Relaxed crystal structures

CdGeP2 (P-4m2), relaxed in r2SCAN:
{"group": "P-4m2", "cell": {"a": 3.887, "c": 5.953}, "sites": [["Cd", "1a", 0, 0, 0], ["Ge", "1c", 0.5, 0.5, 0.5], ["P", "2g", 0, 0.5, 0.2723]]}
